Relaxed structures from a DFT study of a free-standing (010) film of 12 cation layers cut from θ (C2/m) Al2O3; indexed on a 11.8 × 2.9 × 5.6 Å cell, bare

They can include metastable forms, forms that only their symmetry keeps from distorting, and reference structures, such as a clean host or a free molecule. Many lattices were held, and may come from another functional. Learned potentials proposed many of the starting structures, and made any amorphous part.

A film (48 Al and 72 O atoms), relaxed in r2SCAN+rVV10:
120
Lattice="5.6099 0 0 2.7547 11.4199 0 0 0 33" pbc="T T F"
O 2.546 9.387 7.011
O 1.762 6.629 7.563
Al 2.943 7.86 7.631
Al 8.027 10.615 8.161
O 4.113 0.431 8.393
O 1.25 0.178 8.49
O 4.366 7.628 8.498
O 1.753 3.653 8.601
Al 1.453 5.436 8.708
Al 1.397 1.903 8.882
O 2.703 9.79 9.819
O 5.727 5.709 9.865
Al 5.295 7.593 9.946
Al 4.332 10.49 9.9
Al 4.251 1.065 9.962
O 2.732 5.571 9.976
O 2.729 1.994 10.125
O 5.736 2 10.123
O 5.673 9.411 10.055
Al 2.775 3.825 10.251
Al 5.581 4.734 11.345
Al 2.747 6.683 11.348
O 6.893 7.687 11.323
Al 7.089 9.614 11.254
O 4.18 0.07 11.405
O 4.293 7.481 11.439
O 4.242 11.416 11.42
O 1.468 3.722 11.539
O 4.065 3.856 11.487
Al 1.286 1.805 11.605
O 5.647 5.655 12.848
Al 5.517 7.519 12.848
O 2.6 9.584 12.794
Al 4.166 10.368 12.84
Al 4.186 0.998 12.89
O 2.679 1.98 12.932
O 2.721 5.748 12.859
O 5.675 9.416 12.871
O 5.727 1.83 12.977
Al 2.863 3.911 12.982
O 4.144 0.031 14.343
Al 5.602 4.683 14.317
Al 2.788 6.734 14.309
O 4.344 7.529 14.311
O 6.875 7.674 14.297
Al 7.037 9.595 14.262
O 4.208 11.348 14.311
Al 1.326 1.788 14.403
O 1.508 3.724 14.367
O 4.049 3.869 14.375
O 2.607 9.561 15.735
Al 4.21 1.016 15.796
O 5.761 1.829 15.825
O 2.689 1.967 15.805
Al 2.863 3.896 15.833
O 5.649 5.637 15.789
O 2.731 5.752 15.769
Al 5.516 7.496 15.751
O 5.686 9.42 15.765
Al 4.164 10.367 15.763
Al 5.595 4.651 17.249
Al 2.778 6.719 17.225
O 4.332 7.524 17.198
O 6.866 7.666 17.208
Al 7.039 9.603 17.174
O 4.221 11.357 17.218
O 4.163 0.046 17.251
Al 1.337 1.798 17.278
O 1.511 3.714 17.255
O 4.036 3.853 17.278
Al 5.507 7.478 18.616
O 5.684 9.422 18.637
O 2.619 9.564 18.622
Al 4.23 1.036 18.709
O 5.785 1.84 18.725
O 2.704 1.976 18.724
O 5.634 5.62 18.713
O 2.713 5.735 18.679
Al 4.169 10.387 18.673
Al 2.861 3.887 18.755
O 4.293 7.513 20.042
Al 7.029 9.617 20.006
Al 2.752 6.688 20.14
O 6.846 7.654 20.076
O 4.224 11.354 20.135
O 4.176 0.044 20.151
Al 1.367 1.804 20.212
O 1.505 3.731 20.18
O 4.014 3.905 20.247
Al 5.588 4.656 20.197
Al 5.463 7.506 21.409
O 5.644 9.414 21.431
O 2.613 9.504 21.464
Al 4.242 1.022 21.646
O 5.797 1.794 21.621
O 2.762 2 21.65
O 5.63 5.688 21.646
Al 4.122 10.384 21.593
O 2.742 5.788 21.664
Al 2.827 3.896 21.751
Al 6.953 9.554 22.715
O 6.878 7.739 22.897
O 4.298 7.754 22.88
O 1.468 3.713 23.024
O 6.89 11.276 22.963
Al 2.802 6.848 23.062
O 4.147 11.282 23.075
Al 5.722 4.773 23.171
Al 1.165 1.841 23.258
O 4.079 4.051 23.363
Al 5.551 7.711 24.136
Al 5.548 11.237 24.109
O 5.482 1.862 24.403
O 5.917 9.464 24.413
O 2.64 1.507 24.524
O 5.43 5.973 24.552
O 2.702 6.372 24.696
Al 4.015 2.592 24.769
Al 3.84 5.156 25.016
O 3.824 3.791 25.989

A film (48 Al and 72 O atoms), relaxed in r2SCAN+rVV10:
120
Lattice="5.6099 0 0 2.7547 11.4199 0 0 0 33" pbc="T T F"
O 5.968 1.894 7.011
Al 0.345 0.529 7.984
Al 5.778 3.09 8.234
O 4.239 10.733 8.304
O 7.121 11.132 8.448
O 1.545 4.174 8.476
O 4.313 3.82 8.605
O 6.633 7.639 8.587
Al 7.002 5.862 8.89
Al 7.001 9.394 8.862
O 5.718 1.633 9.637
Al 3.018 3.84 9.75
Al 4.074 0.913 9.829
O 2.796 5.82 9.92
Al 4.14 10.259 9.938
O 2.718 1.97 9.979
O 5.664 5.826 10.041
O 2.644 9.351 10.118
O 5.675 9.367 10.102
Al 5.599 7.55 10.277
Al 1.361 1.79 11.254
O 1.426 3.685 11.348
O 4.2 11.318 11.336
O 4.167 0 11.354
O 3.999 3.888 11.387
Al 5.555 4.659 11.358
Al 2.82 6.718 11.401
O 4.329 7.598 11.528
O 6.908 7.69 11.566
Al 7.088 9.602 11.586
Al 4.209 1.036 12.802
O 5.783 1.784 12.757
O 2.681 1.955 12.824
Al 2.819 3.877 12.802
O 5.619 5.635 12.856
O 2.716 5.746 12.856
O 5.706 9.453 12.92
Al 4.19 10.423 12.861
Al 5.523 7.483 12.979
O 2.649 9.595 12.953
O 4.163 0.075 14.289
Al 1.325 1.807 14.258
O 1.482 3.708 14.279
O 4.007 3.839 14.295
Al 5.564 4.64 14.3
Al 2.771 6.709 14.316
O 4.229 11.379 14.32
O 4.32 7.535 14.358
O 6.865 7.68 14.357
Al 7.044 9.638 14.371
Al 4.203 1.054 15.749
O 5.763 1.846 15.736
O 2.675 1.978 15.761
Al 2.846 3.88 15.763
O 5.626 5.625 15.763
O 2.713 5.736 15.767
Al 5.51 7.493 15.786
O 5.685 9.447 15.777
O 2.612 9.596 15.788
Al 4.166 10.406 15.777
O 4.153 0.076 17.213
Al 1.322 1.814 17.206
O 1.492 3.717 17.215
O 4.018 3.849 17.239
Al 5.576 4.648 17.226
Al 2.767 6.716 17.214
O 4.318 7.535 17.202
O 6.859 7.681 17.214
Al 7.033 9.636 17.209
O 4.216 11.381 17.23
Al 5.499 7.499 18.619
O 5.679 9.451 18.641
O 2.612 9.602 18.645
Al 4.205 1.049 18.682
O 5.763 1.84 18.669
O 2.681 1.98 18.698
Al 2.844 3.889 18.719
O 5.622 5.639 18.68
O 2.703 5.742 18.667
Al 4.165 10.417 18.695
O 4.287 7.549 20.031
Al 7.033 9.641 20.034
O 4.139 0.059 20.134
Al 1.322 1.826 20.136
O 1.483 3.718 20.125
Al 2.746 6.714 20.115
O 6.85 7.701 20.072
O 4.015 3.883 20.2
Al 5.582 4.664 20.155
O 4.21 11.384 20.162
Al 5.457 7.525 21.404
O 5.64 9.445 21.464
O 2.627 9.581 21.521
Al 4.165 0.99 21.649
O 5.711 1.787 21.554
O 5.657 5.717 21.575
O 2.741 5.791 21.6
O 2.7 1.991 21.681
Al 2.895 3.915 21.741
Al 4.142 10.461 21.662
Al 6.946 9.548 22.757
O 1.481 3.718 22.941
O 4.298 7.723 22.882
O 6.9 7.716 22.878
Al 1.107 1.899 23.046
Al 2.813 6.786 23.043
O 6.902 11.296 23.022
O 1.534 0.013 23.141
Al 5.748 4.792 23.096
O 4.119 4.093 23.18
Al 5.568 7.625 24.123
Al 5.626 11.162 24.295
O 5.927 9.377 24.401
O 5.788 1.935 24.496
O 5.425 5.899 24.508
O 2.68 6.155 24.614
Al 3.837 4.916 24.839
O 3.189 0.929 25.444
Al 4.368 2.162 25.368
O 3.969 3.688 25.989

A film (48 Al and 72 O atoms), relaxed in r2SCAN+rVV10:
120
Lattice="5.6099 0 0 2.7547 11.4199 0 0 0 33" pbc="T T F"
O 5.821 2.015 7.005
Al 5.421 3.542 7.626
O 6.6 4.775 7.55
Al 0.343 0.788 8.155
O 4.254 10.969 8.382
O 4 3.769 8.498
O 7.119 11.225 8.485
O 6.618 7.747 8.593
Al 6.917 5.962 8.698
Al 6.976 9.499 8.871
O 5.67 1.61 9.814
Al 4.041 0.912 9.897
Al 3.072 3.805 9.947
O 2.645 5.691 9.853
O 5.642 5.829 9.97
Al 4.121 10.338 9.953
O 2.698 1.986 10.053
O 2.636 9.401 10.113
O 5.643 9.408 10.116
Al 5.597 7.576 10.236
Al 1.284 1.788 11.252
O 1.478 3.713 11.312
Al 5.624 4.715 11.343
Al 2.791 6.664 11.331
O 4.078 3.917 11.439
O 4.192 11.332 11.397
O 6.886 11.407 11.417
O 4.306 7.544 11.472
O 6.903 7.679 11.53
Al 7.086 9.599 11.592
Al 4.206 1.039 12.837
O 5.773 1.82 12.792
O 2.724 5.741 12.831
O 2.695 1.986 12.868
Al 2.856 3.879 12.856
O 5.65 5.646 12.857
O 5.694 9.423 12.922
Al 4.187 10.409 12.883
Al 5.51 7.485 12.959
O 2.646 9.575 12.965
O 4.165 0.065 14.311
Al 1.333 1.814 14.271
O 1.496 3.725 14.293
O 4.025 3.864 14.323
Al 5.581 4.657 14.308
Al 2.768 6.709 14.297
O 4.321 7.525 14.347
O 4.229 11.38 14.332
O 6.864 7.674 14.354
Al 7.045 9.625 14.379
O 5.768 1.852 15.748
Al 4.209 1.054 15.764
O 2.683 1.986 15.775
Al 2.853 3.891 15.784
O 5.633 5.633 15.775
O 2.716 5.746 15.761
Al 5.51 7.494 15.783
O 5.684 9.445 15.781
O 2.614 9.591 15.797
Al 4.166 10.407 15.789
O 4.156 0.077 17.226
Al 1.326 1.819 17.217
O 1.496 3.724 17.225
Al 5.58 4.656 17.237
Al 2.767 6.723 17.212
O 4.319 7.539 17.203
O 6.859 7.685 17.22
Al 7.034 9.636 17.218
O 4.218 11.384 17.239
O 4.021 3.858 17.253
Al 5.499 7.505 18.622
O 5.68 9.456 18.647
Al 4.208 1.053 18.692
O 5.765 1.846 18.677
O 2.683 1.986 18.707
Al 2.846 3.896 18.73
O 5.624 5.645 18.689
O 2.704 5.75 18.669
O 2.613 9.605 18.654
Al 4.165 10.422 18.704
O 4.287 7.555 20.036
Al 7.033 9.645 20.042
O 4.139 0.064 20.143
Al 1.323 1.831 20.145
O 1.483 3.724 20.133
Al 2.746 6.721 20.118
O 6.849 7.707 20.078
O 4.016 3.89 20.209
Al 5.582 4.671 20.164
O 4.21 11.389 20.17
Al 5.457 7.531 21.409
O 5.64 9.451 21.471
O 2.627 9.586 21.529
O 5.71 1.793 21.562
O 5.657 5.723 21.583
O 2.741 5.797 21.604
Al 4.164 0.995 21.657
O 2.7 1.997 21.688
Al 2.894 3.922 21.748
Al 4.142 10.466 21.67
Al 6.946 9.554 22.764
O 1.48 3.724 22.948
O 4.297 7.729 22.887
O 6.899 7.722 22.884
Al 2.812 6.792 23.047
O 6.901 11.301 23.03
O 1.533 0.019 23.148
Al 1.106 1.905 23.053
Al 5.747 4.798 23.103
O 4.118 4.1 23.186
Al 5.567 7.63 24.129
Al 5.625 11.167 24.303
O 5.925 9.382 24.407
O 5.787 1.941 24.503
O 5.424 5.904 24.515
O 2.679 6.161 24.618
Al 3.835 4.922 24.845
Al 4.366 2.168 25.375
O 3.188 0.934 25.452
O 3.967 3.694 25.995

A film (48 Al and 72 O atoms), relaxed in r2SCAN+rVV10:
120
Lattice="5.6099 0 0 2.7547 11.4199 0 0 0 32.4" pbc="T T F"
O 0.801 2.375 7.008
O 6.454 5.15 7.032
Al 5.495 3.765 7.265
O 4.033 3.771 8.116
O 4.241 11.131 8.205
O 6.972 11.211 8.182
Al 1.263 1.39 8.29
Al 6.916 6.072 8.348
O 6.587 7.816 8.329
Al 6.932 9.565 8.584
Al 4.16 0.919 9.476
O 2.652 1.974 9.528
O 2.649 5.703 9.499
Al 3.123 3.854 9.579
O 5.716 1.753 9.669
O 5.671 5.827 9.659
Al 4.089 10.363 9.688
O 2.614 9.413 9.83
Al 5.586 7.593 9.939
O 5.602 9.414 9.881
O 1.525 3.718 11.022
Al 5.649 4.708 11.025
Al 2.773 6.677 11.006
O 4.134 0.047 11.078
Al 1.293 1.811 11.093
O 4.094 3.897 11.087
O 4.181 11.366 11.147
O 4.298 7.519 11.173
O 6.89 7.677 11.24
Al 7.05 9.637 11.273
Al 4.204 1.044 12.521
O 2.682 1.992 12.521
Al 2.864 3.893 12.527
O 5.649 5.63 12.547
O 2.725 5.741 12.507
O 5.755 1.859 12.566
Al 5.51 7.479 12.648
O 5.679 9.432 12.634
Al 4.169 10.407 12.604
O 2.618 9.594 12.66
O 4.147 0.079 14.006
Al 1.319 1.818 14.019
O 1.501 3.725 14
O 4.021 3.859 13.999
Al 5.581 4.651 14.002
Al 2.764 6.71 13.977
O 4.318 7.52 14.039
O 6.858 7.672 14.051
Al 7.027 9.631 14.074
O 4.215 11.387 14.052
O 2.713 5.747 15.445
Al 4.199 1.054 15.467
O 5.755 1.858 15.479
O 2.672 1.987 15.47
Al 2.849 3.895 15.461
O 5.629 5.629 15.47
Al 5.506 7.493 15.479
O 5.673 9.446 15.485
O 2.599 9.598 15.499
Al 4.155 10.406 15.505
O 4.145 0.083 16.933
Al 1.316 1.817 16.941
O 1.492 3.725 16.932
O 4.019 3.853 16.923
Al 5.575 4.658 16.935
Al 2.764 6.725 16.897
O 4.32 7.533 16.904
O 6.856 7.686 16.918
Al 7.022 9.638 16.924
O 4.205 11.384 16.957
Al 5.501 7.501 18.329
Al 4.194 1.061 18.4
O 5.754 1.852 18.403
O 2.663 1.986 18.402
Al 2.845 3.893 18.383
O 5.627 5.633 18.396
O 2.704 5.745 18.35
O 5.671 9.459 18.352
O 2.6 9.611 18.364
Al 4.155 10.421 18.425
O 4.301 7.537 19.743
O 4.018 3.853 19.835
Al 2.75 6.724 19.798
O 6.849 7.7 19.768
Al 7.019 9.652 19.755
O 4.124 0.081 19.855
Al 1.301 1.818 19.876
O 1.482 3.719 19.881
Al 5.569 4.668 19.881
O 4.193 11.39 19.896
Al 5.479 7.495 21.129
O 5.638 9.455 21.163
O 2.62 9.613 21.23
O 5.68 1.814 21.315
Al 2.871 3.901 21.308
O 5.64 5.664 21.324
O 2.738 5.765 21.255
Al 4.125 1.003 21.377
O 2.639 1.993 21.38
Al 4.145 10.455 21.397
O 6.925 7.717 22.521
Al 6.942 9.538 22.464
O 4.304 7.717 22.572
O 4.058 3.957 22.732
Al 2.829 6.767 22.714
O 6.858 11.304 22.744
Al 1.041 1.857 22.823
O 1.516 0.009 22.904
O 1.511 3.738 22.873
Al 5.613 4.792 22.927
Al 5.596 7.565 23.819
Al 2.9 4.319 24.111
O 5.941 9.315 24.074
Al 5.614 11.058 24.056
O 5.557 5.92 24.221
O 2.678 5.998 24.196
O 5.742 1.941 24.287
Al 4.28 1.944 25.138
O 3.326 0.556 25.373
O 3.36 3.331 25.392

A film (48 Al and 72 O atoms), relaxed in r2SCAN+rVV10:
120
Lattice="5.6099 0 0 2.7547 11.4199 0 0 0 32.5" pbc="T T F"
O 7.516 9.35 6.989
Al 2.618 8.155 7.959
Al 6.893 10.292 8.244
O 1.425 0.281 8.288
O 4.151 0.555 8.251
O 6.857 7.099 8.306
O 4.144 7.579 8.307
O 1.797 3.713 8.431
Al 1.436 1.938 8.685
Al 1.371 5.428 8.728
Al 5.382 7.484 9.519
O 5.684 9.544 9.539
Al 4.152 10.532 9.549
O 2.582 9.644 9.569
O 5.567 5.533 9.75
Al 4.285 1.163 9.807
O 2.723 5.561 9.868
O 2.742 2.042 9.998
O 5.773 2.075 9.955
Al 2.807 3.834 10.125
O 4.364 7.556 11.13
O 6.898 7.72 11.122
Al 7.044 9.612 11.123
O 4.195 0.072 11.199
Al 5.571 4.65 11.243
Al 2.804 6.759 11.152
O 4.191 11.365 11.158
Al 1.323 1.782 11.402
O 1.491 3.721 11.418
O 4.059 3.803 11.393
Al 5.532 7.526 12.585
O 5.697 9.446 12.596
O 2.604 9.577 12.609
Al 4.163 10.37 12.613
Al 4.198 0.996 12.7
O 5.65 5.669 12.676
O 2.755 5.796 12.655
O 5.747 1.808 12.777
O 2.678 1.946 12.769
Al 2.849 3.93 12.813
Al 5.601 4.7 14.143
Al 2.803 6.773 14.104
O 4.36 7.575 14.081
O 6.88 7.702 14.092
Al 7.055 9.603 14.086
O 4.217 11.327 14.105
O 4.156 0.028 14.152
Al 1.34 1.773 14.2
O 1.508 3.736 14.187
O 4.051 3.879 14.194
Al 5.524 7.525 15.539
Al 4.213 1.021 15.601
O 5.771 1.821 15.622
O 2.691 1.968 15.612
Al 2.86 3.911 15.63
O 5.654 5.667 15.6
O 2.741 5.779 15.558
O 5.699 9.438 15.564
O 2.616 9.568 15.56
Al 4.172 10.373 15.577
Al 2.789 6.746 17.016
O 4.344 7.551 16.996
O 6.877 7.692 17.017
Al 7.048 9.622 17.002
O 4.225 11.357 17.039
O 4.165 0.06 17.061
Al 1.339 1.795 17.072
O 1.509 3.726 17.056
O 4.044 3.863 17.058
Al 5.597 4.676 17.055
Al 5.523 7.509 18.425
Al 4.215 1.047 18.519
O 5.776 1.838 18.521
O 2.686 1.979 18.516
Al 2.864 3.895 18.512
O 5.649 5.641 18.516
O 2.726 5.749 18.46
O 5.694 9.453 18.456
O 2.623 9.598 18.458
Al 4.177 10.407 18.518
O 4.323 7.537 19.848
Al 2.772 6.725 19.91
O 6.872 7.697 19.876
Al 7.043 9.643 19.852
O 4.147 0.072 19.972
Al 1.324 1.809 19.992
O 1.504 3.716 19.992
O 4.042 3.85 19.953
Al 5.592 4.669 19.995
O 4.216 11.381 19.992
Al 5.501 7.493 21.233
O 5.662 9.45 21.269
O 2.643 9.606 21.332
O 5.703 1.808 21.426
Al 2.894 3.897 21.425
O 5.663 5.662 21.437
O 2.761 5.761 21.366
Al 4.148 0.996 21.489
O 2.662 1.988 21.489
Al 4.169 10.448 21.495
O 6.949 7.714 22.629
Al 6.966 9.534 22.568
O 4.327 7.714 22.679
O 4.08 3.954 22.847
Al 2.852 6.765 22.823
Al 1.061 1.849 22.937
O 6.882 11.298 22.855
O 1.537 0.002 23.004
O 1.533 3.731 22.988
Al 5.637 4.79 23.039
Al 5.619 7.563 23.925
Al 2.925 4.32 24.228
O 5.964 9.311 24.181
Al 5.631 11.052 24.158
O 5.577 5.918 24.331
O 2.698 5.998 24.307
O 5.757 1.928 24.398
Al 4.296 1.943 25.248
O 3.323 0.566 25.472
O 3.391 3.339 25.511

A film (48 Al and 72 O atoms), relaxed in r2SCAN+rVV10:
120
Lattice="5.6099 0 0 2.7547 11.4199 0 0 0 32.5" pbc="T T F"
O 0.808 2.372 6.984
O 6.464 5.147 7.005
Al 5.503 3.763 7.237
O 4.041 3.771 8.087
O 4.245 11.126 8.184
O 6.977 11.209 8.158
Al 1.266 1.385 8.265
Al 6.921 6.072 8.32
O 6.594 7.815 8.303
Al 6.938 9.564 8.562
Al 4.164 0.915 9.453
O 2.657 1.971 9.501
Al 3.128 3.851 9.547
O 2.651 5.699 9.474
O 5.72 1.749 9.645
O 5.673 5.826 9.627
Al 4.094 10.359 9.668
O 2.618 9.411 9.81
Al 5.59 7.591 9.913
O 5.607 9.412 9.857
O 1.527 3.714 10.996
Al 5.651 4.706 10.991
Al 2.776 6.675 10.981
O 4.137 0.044 11.056
Al 1.295 1.805 11.068
O 4.097 3.894 11.055
O 4.301 7.518 11.145
O 4.184 11.361 11.126
O 6.893 7.674 11.214
Al 7.054 9.633 11.255
Al 4.206 1.037 12.501
O 5.758 1.853 12.541
O 2.684 1.987 12.494
Al 2.864 3.891 12.489
O 5.653 5.631 12.508
O 2.728 5.739 12.483
Al 5.512 7.481 12.623
O 5.683 9.428 12.61
O 2.62 9.59 12.643
Al 4.172 10.401 12.584
O 4.15 0.07 13.984
Al 1.322 1.807 13.987
O 1.503 3.721 13.969
O 4.025 3.858 13.958
Al 5.584 4.652 13.958
Al 2.768 6.713 13.953
O 4.321 7.524 14.012
O 6.862 7.672 14.026
O 4.217 11.376 14.035
Al 7.032 9.625 14.065
O 5.756 1.842 15.446
O 2.675 1.976 15.436
Al 2.851 3.894 15.406
O 5.636 5.64 15.416
O 2.718 5.751 15.424
Al 4.2 1.035 15.45
Al 5.51 7.504 15.456
O 5.678 9.439 15.466
O 2.598 9.59 15.497
Al 4.157 10.388 15.488
O 4.145 0.065 16.917
Al 1.321 1.789 16.888
O 1.495 3.72 16.883
O 4.031 3.86 16.855
Al 5.585 4.67 16.87
Al 2.773 6.735 16.879
O 4.326 7.548 16.882
O 6.864 7.692 16.907
O 4.203 11.356 16.945
Al 7.032 9.628 16.951
O 5.751 1.819 18.349
O 2.671 1.961 18.334
Al 2.854 3.895 18.281
O 5.648 5.662 18.317
O 2.72 5.758 18.337
Al 5.509 7.53 18.321
Al 4.193 1.018 18.395
O 5.677 9.452 18.362
O 2.584 9.609 18.413
Al 4.152 10.383 18.419
O 4.065 3.844 19.699
O 4.312 7.575 19.735
Al 1.324 1.77 19.752
O 1.507 3.698 19.76
Al 5.608 4.675 19.765
Al 2.77 6.748 19.798
O 6.867 7.718 19.802
O 4.131 0.073 19.877
Al 7.029 9.647 19.891
O 4.208 11.355 19.885
Al 2.899 3.915 21.084
Al 5.493 7.536 21.147
O 2.72 1.979 21.213
O 2.721 5.726 21.219
O 5.616 5.667 21.191
O 5.747 1.782 21.267
O 5.654 9.459 21.3
Al 4.214 0.946 21.413
O 2.568 9.716 21.379
Al 4.162 10.437 21.421
Al 1.411 1.91 22.506
O 4.279 7.482 22.536
O 1.374 3.751 22.553
O 4.052 3.803 22.568
O 6.899 7.636 22.591
Al 5.517 4.777 22.723
Al 2.766 6.642 22.779
O 1.54 0.108 22.867
Al 7.111 9.538 22.931
O 4.115 0.065 22.987
Al 2.743 3.962 23.778
Al 5.542 7.353 23.789
O 2.449 2.235 24.086
Al 2.861 0.546 24.165
O 2.731 5.611 24.155
O 5.584 5.697 24.163
O 5.609 9.047 24.209
O 2.693 9.353 24.21
Al 4.178 9.935 24.689
O 4.895 11.236 25.516
